Relaxed structures from a DFT study of these cases:
- MoO2Cl2 adsorbed on a full inhibitor layer of trimethylamine (bound by NMe3 → C3H8N* + ½ H2; 3.3 per nm²) on bare Mo(110)
- the reaction MoO2Cl2 → MoO2Cl* + Cl* at a full inhibitor layer of trimethylamine (bound by NMe3 → C3H8N* + ½ H2; 3.3 per nm²) on bare Mo(110)
- MoO2Cl2 adsorbed on a full inhibitor layer of trimethylamine (bound by NMe3 → C3H8N* + ½ H2; 3.3 per nm²), less one molecule per cell, on bare Mo(110)
- the reaction MoO2Cl2 → MoO2Cl* + Cl* at a full inhibitor layer of trimethylamine (bound by NMe3 → C3H8N* + ½ H2; 3.3 per nm²), less one molecule per cell, on bare Mo(110)

They can include metastable forms and reference structures, such as a clean host or a free molecule. Learned potentials proposed many of the starting structures, and made any amorphous part.

A slab (C12Cl2H32Mo89N4O2), relaxed in r2SCAN+rVV10 with the first 44 atoms held:
141
Lattice="12.9631 0 0 -6.1003 11.8623 0 0 0 22.5" pbc="T T F"
Mo 6.482 0 6
Mo 9.15 0.539 6
Mo 11.819 1.078 6
Mo 1.525 1.618 6
Mo 4.194 2.157 6
Mo 6.863 2.696 6
Mo 9.532 3.235 6
Mo -0.762 3.774 6
Mo 1.906 4.314 6
Mo 4.575 4.853 6
Mo 7.244 5.392 6
Mo -3.05 5.931 6
Mo -0.381 6.47 6
Mo 2.288 7.01 6
Mo 4.957 7.549 6
Mo 7.625 8.088 6
Mo -2.669 8.627 6
Mo 0 9.166 6
Mo 2.669 9.706 6
Mo 5.338 10.245 6
Mo -4.957 10.784 6
Mo -2.288 11.323 6
Mo 0 0 8.223
Mo 2.669 0.539 8.223
Mo 5.338 1.078 8.223
Mo 8.007 1.618 8.223
Mo 10.676 2.157 8.223
Mo 0.381 2.696 8.223
Mo 3.05 3.235 8.223
Mo 5.719 3.774 8.223
Mo 8.388 4.314 8.223
Mo -1.906 4.853 8.223
Mo 0.763 5.392 8.223
Mo 3.431 5.931 8.223
Mo 6.1 6.47 8.223
Mo 8.769 7.01 8.223
Mo -1.525 7.549 8.223
Mo 1.144 8.088 8.223
Mo 3.813 8.627 8.223
Mo 6.482 9.166 8.223
Mo -3.813 9.706 8.223
Mo -1.144 10.245 8.223
Mo 1.525 10.784 8.223
Mo 4.194 11.323 8.223
Mo 6.486 0 10.445
Mo 9.14 0.547 10.425
Mo 4.217 2.172 10.44
Mo -0.74 3.762 10.442
Mo 4.951 7.558 10.444
Mo 7.62 8.103 10.428
Mo -4.963 10.796 10.444
Mo 11.808 1.081 10.493
Mo 1.533 1.618 10.469
Mo 6.876 2.725 10.468
Mo 9.543 3.25 10.481
Mo 1.893 4.3 10.461
Mo 4.58 4.852 10.465
Mo 7.227 5.38 10.46
Mo -3.049 5.927 10.481
Mo -0.385 6.458 10.45
Mo 2.273 7.005 10.453
Mo -2.663 8.652 10.478
Mo 0.001 9.174 10.472
Mo 2.688 9.714 10.462
Mo 5.337 10.249 10.469
Mo -2.291 11.328 10.471
Mo 2.674 0.491 12.564
Mo 5.367 1.081 12.591
Mo 8.049 1.65 12.554
Mo 10.662 2.102 12.566
Mo 3.037 3.269 12.58
Mo -1.89 4.86 12.643
Mo 0.765 5.381 12.644
Mo 3.442 5.968 12.551
Mo 6.129 6.468 12.615
Mo 8.706 7.046 12.554
Mo 1.117 8.054 12.588
Mo 3.774 8.59 12.581
Mo 6.464 9.156 12.576
Mo -3.723 9.696 12.643
Mo 1.556 10.843 12.604
Mo -6.048 11.793 12.617
Mo 0.373 2.653 12.719
Mo 5.712 3.776 12.742
Mo -1.467 7.551 12.722
Mo -1.045 10.306 12.707
Mo 4.173 11.283 12.707
Mo 8.427 4.324 12.793
O -3.084 8.185 13.94
O 9.812 4.449 14.33
C 1.473 3.782 14.367
C 6.646 4.935 14.443
C -0.049 11.391 14.398
C 6.139 10.626 14.45
H 2.547 3.604 14.635
H 5.722 0.535 14.747
H 6.384 5.986 14.731
Mo -2.806 6.313 14.694
H 6.416 9.57 14.715
H 1.013 11.293 14.738
H 1.234 4.782 14.801
H 7.622 4.807 14.928
H 4.298 8.752 14.909
N 4.708 10.833 14.859
N 0.651 2.733 15.001
N 5.682 3.99 15.029
N -0.878 10.33 14.985
H 2.28 1.42 15.12
H 0.764 9.03 15.146
H 6.798 11.211 15.111
H 4.148 5.422 15.202
H 11.092 1.001 15.254
H 7.16 2.53 15.329
H -0.984 3.998 15.333
H -2.537 11.57 15.266
C 4.155 9.651 15.532
C 10.658 0.131 15.747
H 3.092 9.794 15.716
C 1.462 1.773 15.753
C 4.648 4.67 15.819
C -0.076 9.375 15.757
C -1.996 10.798 15.813
H 9.598 0.322 15.916
C 6.341 2.993 15.883
C -0.376 3.291 15.886
H -0.684 8.52 16.034
H -2.668 9.96 16.006
H 0.845 0.926 16.053
H 5.614 2.228 16.161
H 3.916 3.939 16.163
Cl 8.32 7.049 16.216
H -1.008 2.491 16.264
H 4.687 9.466 16.476
Cl -1.425 6.335 16.616
H 1.875 2.248 16.653
H 0.093 3.808 16.732
H 5.106 5.163 16.686
H 0.309 9.862 16.665
H 5.063 11.813 16.706
H 6.737 3.471 16.788
H -1.626 11.202 16.765

A slab (C12Cl2H32Mo89N4O2), relaxed in r2SCAN+rVV10 with the first 44 atoms held:
141
Lattice="12.9631 0 0 -6.1003 11.8623 0 0 0 22.5" pbc="T T F"
Mo 6.482 0 6
Mo 9.15 0.539 6
Mo 11.819 1.078 6
Mo 1.525 1.618 6
Mo 4.194 2.157 6
Mo 6.863 2.696 6
Mo 9.532 3.235 6
Mo -0.762 3.774 6
Mo 1.906 4.314 6
Mo 4.575 4.853 6
Mo 7.244 5.392 6
Mo -3.05 5.931 6
Mo -0.381 6.47 6
Mo 2.288 7.01 6
Mo 4.957 7.549 6
Mo 7.625 8.088 6
Mo -2.669 8.627 6
Mo 0 9.166 6
Mo 2.669 9.706 6
Mo 5.338 10.245 6
Mo -4.957 10.784 6
Mo -2.288 11.323 6
Mo 0 0 8.223
Mo 2.669 0.539 8.223
Mo 5.338 1.078 8.223
Mo 8.007 1.618 8.223
Mo 10.676 2.157 8.223
Mo 0.381 2.696 8.223
Mo 3.05 3.235 8.223
Mo 5.719 3.774 8.223
Mo 8.388 4.314 8.223
Mo -1.906 4.853 8.223
Mo 0.763 5.392 8.223
Mo 3.431 5.931 8.223
Mo 6.1 6.47 8.223
Mo 8.769 7.01 8.223
Mo -1.525 7.549 8.223
Mo 1.144 8.088 8.223
Mo 3.813 8.627 8.223
Mo 6.482 9.166 8.223
Mo -3.813 9.706 8.223
Mo -1.144 10.245 8.223
Mo 1.525 10.784 8.223
Mo 4.194 11.323 8.223
Mo 6.485 0 10.446
Mo 9.14 0.547 10.424
Mo 4.216 2.173 10.44
Mo -0.74 3.762 10.441
Mo -0.386 6.459 10.45
Mo 4.952 7.558 10.445
Mo 7.62 8.102 10.429
Mo -4.963 10.795 10.445
Mo 11.808 1.081 10.492
Mo 1.533 1.617 10.47
Mo 6.876 2.724 10.468
Mo 9.542 3.25 10.48
Mo 1.892 4.301 10.461
Mo 4.58 4.853 10.464
Mo 7.226 5.38 10.459
Mo -3.049 5.927 10.48
Mo 2.273 7.005 10.452
Mo -2.663 8.651 10.478
Mo 0 9.174 10.471
Mo 2.689 9.714 10.462
Mo 5.337 10.248 10.469
Mo -2.291 11.328 10.472
Mo 2.673 0.49 12.564
Mo 5.366 1.082 12.59
Mo 8.049 1.649 12.554
Mo 10.66 2.103 12.565
Mo 3.037 3.272 12.581
Mo -1.89 4.859 12.64
Mo 0.762 5.383 12.641
Mo 3.442 5.967 12.551
Mo 6.13 6.467 12.616
Mo 8.71 7.043 12.555
Mo 1.116 8.054 12.587
Mo 3.774 8.588 12.582
Mo 6.465 9.155 12.577
Mo -3.724 9.693 12.647
Mo 1.554 10.841 12.603
Mo -6.051 11.795 12.616
Mo 0.375 2.653 12.719
Mo 5.713 3.776 12.744
Mo -1.466 7.554 12.722
Mo -1.046 10.308 12.709
Mo 4.175 11.283 12.706
Mo 8.427 4.324 12.792
O -3.084 8.179 13.947
O 9.814 4.441 14.326
C 1.464 3.788 14.369
C 6.646 4.936 14.444
C 6.124 10.631 14.449
C -0.048 11.399 14.396
H 2.541 3.625 14.635
H 5.731 0.547 14.743
H 6.383 5.987 14.732
Mo -2.794 6.303 14.691
H 6.413 9.579 14.716
H 1.012 11.294 14.738
H 1.213 4.782 14.809
H 7.622 4.809 14.928
H 4.307 8.737 14.893
N 4.691 10.824 14.858
N 0.66 2.723 14.999
N 5.684 3.989 15.03
N -0.885 10.347 14.989
H 2.325 1.458 15.11
H 6.775 11.227 15.107
H 4.148 5.419 15.205
H 0.738 9.024 15.16
H 11.039 0.995 15.264
H 7.168 2.535 15.331
H -1.023 3.927 15.341
H -2.535 11.601 15.255
C 4.147 9.632 15.52
C 1.491 1.773 15.742
H 3.08 9.761 15.695
C 10.624 0.114 15.753
C 4.65 4.667 15.821
C -0.092 9.394 15.771
C -2 10.83 15.809
H 9.561 0.284 15.928
C 6.347 2.994 15.885
C -0.377 3.252 15.892
H 0.898 0.902 16.022
H -2.679 9.999 16.008
H -0.712 8.554 16.065
H 5.622 2.228 16.163
H 3.918 3.934 16.163
Cl 8.343 6.991 16.244
H -0.967 2.428 16.286
H 4.672 9.446 16.467
Cl -1.369 6.337 16.584
H 1.883 2.245 16.654
H 0.081 3.796 16.725
H 5.106 5.159 16.689
H 0.307 9.889 16.669
H 5.036 11.799 16.709
H 6.741 3.475 16.79
H -1.63 11.239 16.76

A slab (C12H32Mo88N4), relaxed in r2SCAN+rVV10 with the first 44 atoms held:
136
Lattice="12.9631 0 0 -6.1003 11.8623 0 0 0 25" pbc="T T F"
Mo 6.482 0 6
Mo 9.15 0.539 6
Mo 11.819 1.078 6
Mo 1.525 1.618 6
Mo 4.194 2.157 6
Mo 6.863 2.696 6
Mo 9.532 3.235 6
Mo -0.762 3.774 6
Mo 1.906 4.314 6
Mo 4.575 4.853 6
Mo 7.244 5.392 6
Mo -3.05 5.931 6
Mo -0.381 6.47 6
Mo 2.288 7.01 6
Mo 4.957 7.549 6
Mo 7.625 8.088 6
Mo -2.669 8.627 6
Mo 0 9.166 6
Mo 2.669 9.706 6
Mo 5.338 10.245 6
Mo -4.957 10.784 6
Mo -2.288 11.323 6
Mo 0 0 8.223
Mo 2.669 0.539 8.223
Mo 5.338 1.078 8.223
Mo 8.007 1.618 8.223
Mo 10.676 2.157 8.223
Mo 0.381 2.696 8.223
Mo 3.05 3.235 8.223
Mo 5.719 3.774 8.223
Mo 8.388 4.314 8.223
Mo -1.906 4.853 8.223
Mo 0.763 5.392 8.223
Mo 3.431 5.931 8.223
Mo 6.1 6.47 8.223
Mo 8.769 7.01 8.223
Mo -1.525 7.549 8.223
Mo 1.144 8.088 8.223
Mo 3.813 8.627 8.223
Mo 6.482 9.166 8.223
Mo -3.813 9.706 8.223
Mo -1.144 10.245 8.223
Mo 1.525 10.784 8.223
Mo 4.194 11.323 8.223
Mo 9.137 0.543 10.442
Mo 9.546 3.237 10.449
Mo -0.387 6.475 10.45
Mo 2.282 7.007 10.448
Mo 7.625 8.081 10.45
Mo 11.816 1.081 10.48
Mo 1.53 1.62 10.465
Mo 4.213 2.172 10.457
Mo 6.867 2.712 10.469
Mo -0.749 3.775 10.466
Mo 1.902 4.302 10.46
Mo 4.583 4.854 10.468
Mo 7.237 5.386 10.466
Mo 9.914 5.921 10.458
Mo 4.96 7.565 10.452
Mo -2.658 8.643 10.458
Mo 0.006 9.174 10.46
Mo 2.683 9.715 10.46
Mo 5.338 10.252 10.466
Mo -4.966 10.777 10.464
Mo -2.289 11.328 10.457
Mo 0.375 11.858 10.462
Mo 2.65 0.516 12.565
Mo 5.369 1.053 12.599
Mo 8.037 1.655 12.562
Mo 10.644 2.17 12.56
Mo 3.029 3.246 12.604
Mo 8.378 4.363 12.624
Mo -1.945 4.863 12.592
Mo 0.804 5.376 12.611
Mo 3.459 5.963 12.569
Mo 6.138 6.48 12.624
Mo 8.82 7.081 12.588
Mo -1.505 7.517 12.577
Mo 1.143 8.046 12.58
Mo 3.789 8.591 12.571
Mo 6.46 9.16 12.641
Mo -3.799 9.693 12.571
Mo 1.531 10.815 12.614
Mo -6.085 11.834 12.623
Mo -1.133 10.226 12.717
Mo 4.149 11.284 12.701
Mo 0.346 2.695 12.757
Mo 5.706 3.755 12.75
C 1.43 3.865 14.379
C 6.804 4.936 14.397
C -0.102 11.292 14.428
C 6.127 10.743 14.484
H 2.475 3.623 14.702
H 1.262 4.918 14.724
H 6.552 5.97 14.749
H 6.348 9.664 14.723
H 5.709 0.444 14.78
H 7.853 4.773 14.753
H 0.938 11.124 14.795
N 4.701 10.997 14.889
N 5.898 3.949 15.027
N -1.025 10.274 14.969
N 0.484 2.949 15.052
H 4.232 8.947 15.082
H 11.177 1.171 15.161
H 7.416 2.518 15.239
H -0.953 4.47 15.214
H 0.518 8.869 15.18
H 6.806 11.274 15.172
H -2.55 11.68 15.226
H 1.929 1.464 15.323
H 4.355 5.349 15.264
C 4.126 9.881 15.649
C 10.688 0.353 15.696
C -0.367 9.207 15.726
H 9.635 0.603 15.831
C 6.611 2.956 15.834
C -0.526 3.675 15.83
C 4.854 4.569 15.844
H -1.054 8.365 15.828
H 3.066 10.063 15.824
C -2.129 10.824 15.758
C 1.159 1.972 15.907
H -2.905 10.063 15.864
H 5.913 2.171 16.13
H -1.324 2.997 16.13
H 4.125 3.808 16.127
H 0.437 1.237 16.262
H 4.654 9.765 16.608
H 11.167 0.211 16.678
H 7.034 3.426 16.733
H -0.065 4.118 16.725
H -0.071 9.572 16.721
H 1.617 2.472 16.774
H 5.291 5.009 16.752
H -1.775 11.138 16.751

A slab (C12Cl2H32Mo89N4O2), relaxed in r2SCAN+rVV10 with the first 44 atoms held:
141
Lattice="12.9631 0 0 -6.1003 11.8623 0 0 0 22.5" pbc="T T F"
Mo 6.482 0 6
Mo 9.15 0.539 6
Mo 11.819 1.078 6
Mo 1.525 1.618 6
Mo 4.194 2.157 6
Mo 6.863 2.696 6
Mo 9.532 3.235 6
Mo -0.762 3.774 6
Mo 1.906 4.314 6
Mo 4.575 4.853 6
Mo 7.244 5.392 6
Mo -3.05 5.931 6
Mo -0.381 6.47 6
Mo 2.288 7.01 6
Mo 4.957 7.549 6
Mo 7.625 8.088 6
Mo -2.669 8.627 6
Mo 0 9.166 6
Mo 2.669 9.706 6
Mo 5.338 10.245 6
Mo -4.957 10.784 6
Mo -2.288 11.323 6
Mo 0 0 8.223
Mo 2.669 0.539 8.223
Mo 5.338 1.078 8.223
Mo 8.007 1.618 8.223
Mo 10.676 2.157 8.223
Mo 0.381 2.696 8.223
Mo 3.05 3.235 8.223
Mo 5.719 3.774 8.223
Mo 8.388 4.314 8.223
Mo -1.906 4.853 8.223
Mo 0.763 5.392 8.223
Mo 3.431 5.931 8.223
Mo 6.1 6.47 8.223
Mo 8.769 7.01 8.223
Mo -1.525 7.549 8.223
Mo 1.144 8.088 8.223
Mo 3.813 8.627 8.223
Mo 6.482 9.166 8.223
Mo -3.813 9.706 8.223
Mo -1.144 10.245 8.223
Mo 1.525 10.784 8.223
Mo 4.194 11.323 8.223
Mo 9.132 0.531 10.434
Mo 9.53 3.23 10.437
Mo -0.707 3.754 10.423
Mo 2.281 7.004 10.448
Mo 4.96 7.571 10.443
Mo 0 9.188 10.45
Mo 2.686 9.72 10.442
Mo 5.327 10.25 10.442
Mo 6.462 0 10.459
Mo 11.817 1.07 10.472
Mo 1.549 1.613 10.464
Mo 4.221 2.184 10.463
Mo 6.862 2.713 10.479
Mo 1.906 4.31 10.456
Mo 4.598 4.859 10.475
Mo 7.239 5.388 10.511
Mo 9.902 5.922 10.452
Mo -0.382 6.474 10.461
Mo 7.599 8.1 10.454
Mo -2.671 8.642 10.477
Mo -4.969 10.768 10.479
Mo -2.289 11.333 10.462
Mo 10.649 2.142 12.534
Mo -1.884 4.762 12.522
Mo 3.389 5.982 12.547
Mo 12.949 0.015 12.579
Mo 2.654 0.519 12.561
Mo 5.36 1.076 12.607
Mo 8.031 1.643 12.56
Mo 3.03 3.305 12.589
Mo -1.401 7.538 12.636
Mo 1.211 8.131 12.553
Mo 3.821 8.618 12.563
Mo 6.452 9.106 12.646
Mo -3.767 9.754 12.605
Mo 1.5 10.826 12.6
Mo 0.367 2.671 12.707
Mo 0.766 5.414 12.736
Mo 6.074 6.442 12.652
Mo 8.857 6.981 12.688
Mo -1.133 10.193 12.74
Mo 4.146 11.296 12.697
Mo 5.636 3.815 12.836
Mo 8.394 4.219 12.767
O -0.949 6.011 13.977
C 1.46 3.734 14.38
C -0.066 11.306 14.42
C 5.844 10.97 14.464
H 2.517 3.467 14.625
Mo 10.03 5.684 14.572
Cl 8.141 8.68 14.582
C 6.116 5.306 14.682
H 5.701 0.442 14.785
O 8.82 4.329 14.759
H 1.331 4.749 14.824
H 0.991 11.197 14.764
H 6.122 9.998 14.884
N 4.452 11.255 14.896
H 6.547 11.707 14.9
H 10.9 1.46 15.01
H 5.515 6.192 14.955
N -0.91 10.238 14.987
N 0.578 2.766 15.058
N 5.429 4.088 15.132
H 7.098 5.376 15.132
H 0.731 8.928 15.1
H 2.093 1.322 15.205
H 4.013 9.222 15.226
H -2.56 11.48 15.319
H 7.178 2.936 15.387
H -0.992 4.127 15.363
H 3.617 5.123 15.393
C 10.411 0.673 15.593
H 9.354 0.922 15.695
C -0.137 9.213 15.703
C 3.901 10.184 15.734
C 1.332 1.782 15.84
C 6.281 3.197 15.94
C -0.378 3.443 15.944
C 4.263 4.44 15.947
H -0.765 8.339 15.876
H 2.839 10.364 15.9
C -1.992 10.719 15.854
H -2.649 9.882 16.091
H 0.659 1.006 16.206
H 5.707 2.297 16.169
H 3.711 3.537 16.211
H -1.021 2.708 16.423
H 10.881 0.62 16.586
H 1.812 2.264 16.704
H 0.153 4.01 16.72
Cl -2.495 6.651 16.714
H 0.207 9.612 16.668
H 4.43 10.15 16.697
H -1.576 11.138 16.781
H 6.569 3.696 16.875
H 4.599 4.933 16.868

A slab (C12Cl2H32Mo89N4O2), relaxed in r2SCAN+rVV10 with the first 44 atoms held:
141
Lattice="12.9631 0 0 -6.1003 11.8623 0 0 0 22.5" pbc="T T F"
Mo 6.482 0 6
Mo 9.15 0.539 6
Mo 11.819 1.078 6
Mo 1.525 1.618 6
Mo 4.194 2.157 6
Mo 6.863 2.696 6
Mo 9.532 3.235 6
Mo -0.762 3.774 6
Mo 1.906 4.314 6
Mo 4.575 4.853 6
Mo 7.244 5.392 6
Mo -3.05 5.931 6
Mo -0.381 6.47 6
Mo 2.288 7.01 6
Mo 4.957 7.549 6
Mo 7.625 8.088 6
Mo -2.669 8.627 6
Mo 0 9.166 6
Mo 2.669 9.706 6
Mo 5.338 10.245 6
Mo -4.957 10.784 6
Mo -2.288 11.323 6
Mo 0 0 8.223
Mo 2.669 0.539 8.223
Mo 5.338 1.078 8.223
Mo 8.007 1.618 8.223
Mo 10.676 2.157 8.223
Mo 0.381 2.696 8.223
Mo 3.05 3.235 8.223
Mo 5.719 3.774 8.223
Mo 8.388 4.314 8.223
Mo -1.906 4.853 8.223
Mo 0.763 5.392 8.223
Mo 3.431 5.931 8.223
Mo 6.1 6.47 8.223
Mo 8.769 7.01 8.223
Mo -1.525 7.549 8.223
Mo 1.144 8.088 8.223
Mo 3.813 8.627 8.223
Mo 6.482 9.166 8.223
Mo -3.813 9.706 8.223
Mo -1.144 10.245 8.223
Mo 1.525 10.784 8.223
Mo 4.194 11.323 8.223
Mo -0.734 3.759 10.435
Mo 4.95 7.57 10.435
Mo 7.599 8.107 10.443
Mo 9.136 0.532 10.457
Mo 11.815 1.058 10.478
Mo 1.534 1.608 10.458
Mo 4.208 2.169 10.451
Mo 6.867 2.715 10.477
Mo 9.539 3.229 10.458
Mo 1.91 4.313 10.458
Mo 4.593 4.858 10.464
Mo 7.238 5.386 10.469
Mo 9.906 5.93 10.465
Mo -0.372 6.474 10.46
Mo 2.288 7.008 10.453
Mo -2.663 8.648 10.474
Mo 0.001 9.187 10.458
Mo 2.693 9.726 10.459
Mo 5.329 10.265 10.456
Mo -4.96 10.77 10.464
Mo -2.294 11.326 10.46
Mo 0.366 11.855 10.457
Mo 7.965 1.592 12.543
Mo -1.862 4.806 12.504
Mo 3.424 5.975 12.55
Mo 12.884 0.055 12.611
Mo 2.638 0.514 12.556
Mo 5.342 1.042 12.6
Mo 10.563 2.212 12.619
Mo 3.041 3.289 12.578
Mo 6.116 6.404 12.619
Mo 1.236 8.126 12.555
Mo 3.858 8.636 12.587
Mo 6.476 9.053 12.574
Mo -3.799 9.774 12.613
Mo 1.496 10.803 12.619
Mo 0.41 2.679 12.677
Mo 0.773 5.438 12.707
Mo 8.823 7.02 12.659
Mo -1.427 7.545 12.672
Mo 5.696 3.749 12.755
Mo 8.389 4.357 12.78
Mo -1.151 10.189 12.751
Mo 4.205 11.354 12.785
O 10.038 3.785 14.037
O -0.932 5.986 14.008
C 1.51 3.746 14.378
C 6.632 4.902 14.464
Mo -2.923 5.86 14.526
C -0.091 11.228 14.462
H 2.577 3.538 14.646
Cl 7.99 8.841 14.619
C 5.685 11.573 14.7
H 5.728 0.368 14.839
H 1.316 4.742 14.834
H 6.395 5.94 14.804
H 0.957 11.042 14.795
H 7.645 4.727 14.876
N 0.654 2.718 14.999
N -0.997 10.2 15.01
N 4.276 11.225 15
H 11.994 0.694 15.117
H 2.271 1.397 15.112
N 5.704 3.922 15.053
H 4.692 9.163 15.112
H 6.35 10.826 15.137
H 0.542 8.775 15.158
H 9.816 1.367 15.332
H 7.205 2.478 15.29
H 4.151 5.321 15.266
H -2.563 11.549 15.304
H -0.904 4.078 15.354
C 1.448 1.736 15.746
C -0.313 9.128 15.741
H 3.088 9.646 15.707
C 4.142 9.926 15.673
C 9.712 0.392 15.811
C -2.068 10.745 15.848
H 8.648 0.158 15.89
C 6.398 2.924 15.875
C -0.368 3.295 15.88
C 4.665 4.564 15.864
H -1.006 8.297 15.888
H 0.836 0.88 16.025
H -2.797 9.96 16.053
H 5.688 2.144 16.158
H -1.079 2.524 16.176
H 3.947 3.811 16.191
H 1.858 2.199 16.656
H 5.116 5.039 16.745
Cl 9.126 6.069 16.68
H 0.032 9.495 16.718
H 4.553 9.983 16.691
H 10.154 0.419 16.817
H 6.813 3.39 16.779
H 0.101 3.715 16.781
H -1.655 11.126 16.793

A slab (C12Cl2H32Mo89N4O2), relaxed in r2SCAN+rVV10 with the first 44 atoms held:
141
Lattice="12.9631 0 0 -6.1003 11.8623 0 0 0 22.5" pbc="T T F"
Mo 6.482 0 6
Mo 9.15 0.539 6
Mo 11.819 1.078 6
Mo 1.525 1.618 6
Mo 4.194 2.157 6
Mo 6.863 2.696 6
Mo 9.532 3.235 6
Mo -0.762 3.774 6
Mo 1.906 4.314 6
Mo 4.575 4.853 6
Mo 7.244 5.392 6
Mo -3.05 5.931 6
Mo -0.381 6.47 6
Mo 2.288 7.01 6
Mo 4.957 7.549 6
Mo 7.625 8.088 6
Mo -2.669 8.627 6
Mo 0 9.166 6
Mo 2.669 9.706 6
Mo 5.338 10.245 6
Mo -4.957 10.784 6
Mo -2.288 11.323 6
Mo 0 0 8.223
Mo 2.669 0.539 8.223
Mo 5.338 1.078 8.223
Mo 8.007 1.618 8.223
Mo 10.676 2.157 8.223
Mo 0.381 2.696 8.223
Mo 3.05 3.235 8.223
Mo 5.719 3.774 8.223
Mo 8.388 4.314 8.223
Mo -1.906 4.853 8.223
Mo 0.763 5.392 8.223
Mo 3.431 5.931 8.223
Mo 6.1 6.47 8.223
Mo 8.769 7.01 8.223
Mo -1.525 7.549 8.223
Mo 1.144 8.088 8.223
Mo 3.813 8.627 8.223
Mo 6.482 9.166 8.223
Mo -3.813 9.706 8.223
Mo -1.144 10.245 8.223
Mo 1.525 10.784 8.223
Mo 4.194 11.323 8.223
Mo 9.545 3.241 10.428
Mo 4.594 4.83 10.434
Mo 4.964 7.55 10.444
Mo -0.018 9.186 10.445
Mo 6.474 0.002 10.451
Mo 9.14 0.545 10.453
Mo 11.82 1.071 10.467
Mo 1.537 1.613 10.465
Mo 4.211 2.168 10.455
Mo 6.871 2.702 10.47
Mo -0.732 3.773 10.48
Mo 1.91 4.302 10.466
Mo 7.229 5.386 10.472
Mo -3.044 5.932 10.468
Mo -0.388 6.474 10.464
Mo 2.294 7.019 10.457
Mo 7.622 8.087 10.46
Mo -2.672 8.629 10.457
Mo 2.684 9.738 10.469
Mo 5.329 10.231 10.466
Mo -4.966 10.773 10.459
Mo -2.294 11.322 10.459
Mo 2.636 0.513 12.546
Mo 8.014 1.625 12.54
Mo 1.118 8.12 12.508
Mo 5.385 1.053 12.597
Mo 10.647 2.194 12.569
Mo 3.032 3.242 12.621
Mo 8.368 4.359 12.624
Mo -1.986 4.803 12.572
Mo 3.435 5.936 12.608
Mo 6.112 6.461 12.598
Mo 8.86 7.066 12.594
Mo 6.486 9.154 12.622
Mo -3.801 9.663 12.582
Mo -6.093 11.855 12.599
Mo 0.361 2.706 12.741
Mo 5.699 3.737 12.742
Mo -1.466 7.458 12.675
Mo 3.888 8.593 12.736
Mo -1.181 10.258 12.679
Mo 1.558 10.818 12.666
Mo 4.205 11.392 12.698
Mo 0.81 5.384 12.756
O 2.232 9.169 13.942
O 0.186 6.975 13.997
C 1.43 3.708 14.393
C 6.823 4.859 14.415
Mo 2.304 7.18 14.531
C 5.855 11.089 14.549
C -0.302 11.36 14.46
H 11.332 1.708 14.712
H 2.473 3.479 14.734
H 7.898 4.716 14.714
H 1.313 4.765 14.726
H 5.499 0.523 14.776
H 6.549 5.844 14.838
N -1.264 10.364 14.946
H 0.697 11.182 14.895
N 4.5 11.601 14.912
N 5.997 3.792 15.018
H 5.971 10.08 14.963
H 6.634 11.715 15.018
H 7.582 2.42 15.112
N 0.452 2.889 15.117
H -2.795 11.784 15.051
H -0.907 4.493 15.224
Cl 4.619 7.771 15.174
H 9.649 1.561 15.341
H 0.267 8.983 15.348
C 10.649 1.129 15.355
H 1.793 1.321 15.433
H 4.348 5.044 15.367
C -2.424 10.936 15.632
H 3.634 9.832 15.681
H -3.213 10.184 15.701
C 6.795 2.815 15.761
C -0.664 9.323 15.791
C -0.468 3.745 15.89
C 4.937 4.301 15.895
H -1.347 8.475 15.858
C 1.103 1.931 16.015
C 3.785 10.861 15.963
H 6.153 1.997 16.088
H 2.813 11.337 16.11
H 4.287 3.471 16.178
H -1.266 3.147 16.321
H 11.05 1.18 16.378
H 0.358 1.285 16.478
H 7.251 3.289 16.641
H -2.144 11.277 16.639
H 0.078 4.26 16.686
Cl 2.028 6.13 16.661
H 1.649 2.465 16.804
H 5.365 4.752 16.8
H -0.466 9.72 16.795
H 4.355 10.907 16.9
